Relaxed structures: LaOCl on ZrNBr

In the stack, the two sheets are strained by up to about 3% to share a cell.

The stack (Br32Cl22La22N32O22Zr32), relaxed in r2SCAN+rVV10:
162
Lattice="12.8758 0 0 3.9143 13.9365 0 0 0 29.3321" pbc="T T F"
Br 5.446 0.294 6.965
Br 8.908 1.165 6.966
Br 12.373 2.035 6.965
Br 2.959 2.906 6.966
Br 6.424 3.776 6.965
Br 9.886 4.647 6.965
Br 13.351 5.518 6.964
Br 3.938 6.389 6.965
Br 7.402 7.26 6.964
Br 10.865 8.132 6.965
Br 14.33 9.003 6.964
Br 4.916 9.875 6.965
Br 8.381 10.746 6.964
Br 11.844 11.617 6.965
Br 15.308 12.488 6.964
Br 5.895 13.359 6.965
Zr 0 0.002 8.958
Zr 3.463 0.872 8.961
Zr 6.928 1.743 8.959
Zr 10.39 2.613 8.961
Zr 0.979 3.483 8.959
Zr 4.442 4.354 8.96
Zr 7.905 5.226 8.957
Zr 11.368 6.097 8.958
Zr 1.957 6.969 8.955
Zr 5.42 7.839 8.958
Zr 8.884 8.71 8.956
Zr 12.347 9.581 8.958
Zr 2.936 10.452 8.956
Zr 6.399 11.324 8.958
Zr 9.863 12.196 8.956
Zr 13.326 13.067 8.959
N 10.888 0.59 9.411
N 1.477 1.461 9.413
N 4.94 2.33 9.413
N 8.404 3.202 9.413
N 11.866 4.072 9.411
N 2.454 4.944 9.411
N 5.917 5.814 9.409
N 9.38 6.686 9.409
N 12.844 7.556 9.407
N 3.433 8.428 9.408
N 6.896 9.299 9.407
N 10.36 10.172 9.408
N 13.823 11.042 9.408
N 4.411 11.915 9.41
N 7.875 12.785 9.409
N 11.339 13.657 9.411
N 4.446 4.345 11.149
N 7.909 5.218 11.147
N 11.373 6.09 11.144
N 1.961 6.962 11.143
N 5.425 7.832 11.144
N 8.889 8.701 11.144
N 12.354 9.571 11.145
N 2.942 10.442 11.144
N 6.405 11.316 11.144
N 9.868 12.189 11.145
N 13.332 13.061 11.147
N 3.919 13.932 11.15
N 3.469 0.865 11.153
N 6.932 1.734 11.154
N 10.396 2.604 11.154
N 0.983 3.474 11.152
Zr 10.894 0.58 11.601
Zr 1.481 1.451 11.605
Zr 4.945 2.325 11.603
Zr 8.407 3.196 11.603
Zr 11.871 4.068 11.599
Zr 2.458 4.938 11.599
Zr 5.923 5.809 11.597
Zr 9.385 6.678 11.599
Zr 12.85 7.55 11.597
Zr 3.438 8.42 11.598
Zr 6.903 9.292 11.596
Zr 10.366 10.162 11.595
Zr 13.83 11.033 11.595
Zr 4.417 11.903 11.598
Zr 7.881 12.775 11.598
Zr 11.344 13.644 11.602
Br 5.446 0.281 13.606
Br 8.911 1.156 13.614
Br 12.375 2.029 13.615
Br 2.964 2.904 13.611
Br 6.427 3.779 13.6
Br 9.889 4.654 13.589
Br 13.348 5.524 13.581
Br 3.932 6.39 13.582
Br 7.395 7.257 13.589
Br 10.864 8.125 13.597
Br 14.335 8.996 13.596
Br 4.929 9.868 13.59
Br 8.396 10.736 13.58
Br 11.854 11.602 13.576
Br 15.313 12.471 13.581
Br 5.896 13.343 13.593
Cl 2.244 0.812 16.971
Cl 6.111 2.07 16.967
Cl 9.979 3.326 16.972
Cl 13.852 4.59 16.981
Cl 4.851 5.864 16.98
Cl 8.72 7.138 16.971
Cl 12.573 8.404 16.964
Cl 3.551 9.67 16.969
Cl 7.418 10.945 16.982
Cl 11.29 12.212 16.989
Cl 15.167 13.486 16.983
La 8.683 0.806 18.389
La 12.55 2.069 18.389
La 3.541 3.335 18.391
La 7.408 4.601 18.391
La 11.274 5.871 18.392
La 2.266 7.137 18.392
La 6.135 8.405 18.392
La 10.003 9.673 18.394
La 13.871 10.938 18.393
La 4.861 12.208 18.393
La 8.727 13.474 18.392
O 0.31 0.17 19.636
O 6.747 0.172 19.63
O 4.178 1.437 19.636
O 10.615 1.438 19.63
O 1.608 2.703 19.63
O 8.045 2.704 19.634
O 5.476 3.97 19.629
O 11.912 3.97 19.634
O 2.905 5.238 19.634
O 9.343 5.237 19.627
O 6.773 6.504 19.634
O 13.21 6.504 19.626
O 4.201 7.772 19.627
O 10.64 7.772 19.636
O 8.068 9.038 19.627
O 14.505 9.038 19.635
O 5.497 10.305 19.634
O 11.936 10.305 19.628
O 9.364 11.573 19.637
O 15.803 11.572 19.627
O 6.794 12.841 19.628
O 13.234 12.84 19.633
La 2.244 0.804 20.871
La 6.112 2.07 20.871
La 9.979 3.337 20.87
La 13.846 4.603 20.868
La 4.838 5.87 20.868
La 8.705 7.137 20.87
La 12.572 8.404 20.871
La 3.565 9.672 20.87
La 7.431 10.939 20.87
La 11.299 12.208 20.869
La 15.166 13.474 20.868
Cl 8.682 0.804 22.298
Cl 12.549 2.07 22.297
Cl 3.54 3.336 22.297
Cl 7.407 4.605 22.299
Cl 11.273 5.872 22.297
Cl 2.266 7.139 22.297
Cl 6.133 8.404 22.299
Cl 10.002 9.672 22.298
Cl 13.872 10.941 22.299
Cl 4.861 12.203 22.296
Cl 8.728 13.472 22.299
